Relaxed point defects in Hf2MgTi3N6 (C2/m)

Each is one defect in a periodic cell, named by the atoms that it adds and removes. Nearby atoms may have rearranged, and its site needn't be the most stable one. Unless it was free, the lattice is the bulk crystal's, which may come from another functional.

One interstitial H atom (HHf8Mg4N24Ti12), relaxed in r2SCAN with the lattice free:
49
Lattice="-6.2247 -4.6353 -5.0168 1.766 -0.0081 10.0602 -6.2164 4.634 -5.0257" pbc="T T T"
N -11.539 -0.004 -8.784
N -9.794 -0.014 -6.306
H -7.983 -3.075 -5.769
Hf -8.868 -1.571 -5.046
Hf -8.884 1.521 -5.042
N -7.982 -0.019 -3.752
N -5.343 -1.549 -3.733
N -5.341 1.518 -3.732
Ti -4.455 -3.16 -2.513
Ti -7.121 -1.501 -2.512
Ti -9.768 -0.015 -2.508
Ti -4.455 -0.005 -2.523
Ti -7.111 1.468 -2.518
Ti -4.43 3.151 -2.513
N -3.665 1.516 -1.354
N -6.212 -3.114 -1.294
N -8.876 -1.544 -1.294
N -3.542 -1.54 -1.307
N -6.257 -0.013 -1.282
N -8.892 1.518 -1.303
N -6.217 3.096 -1.31
Hf -5.335 -1.555 0.004
Mg -8.007 -0.014 0.006
Mg -2.67 -0.031 0.004
Hf -5.342 1.534 -0.005
Mg -5.326 4.619 0.008
N -4.458 -3.114 1.309
N -7.117 -1.554 1.311
N -1.783 -1.548 1.298
N -4.416 0.001 1.266
N -7.126 1.522 1.306
N -4.437 3.084 1.288
N -1.783 1.516 1.388
Ti -3.559 -1.463 2.514
Ti -6.21 -0.017 2.516
Ti -0.876 0.012 2.52
Ti -3.553 1.47 2.517
Ti -6.235 3.14 2.514
Ti -6.219 -3.155 2.568
N -5.247 -1.404 3.682
N -2.675 -0.004 3.745
N -5.329 1.531 3.718
Hf -4.477 -3.102 5.011
Hf -1.797 -1.563 5.01
Mg -4.443 -0.003 5.035
Hf -1.776 1.527 5.032
Hf -4.438 3.064 5.035
N -0.87 -0.02 6.317
N 0.911 -0.128 8.726
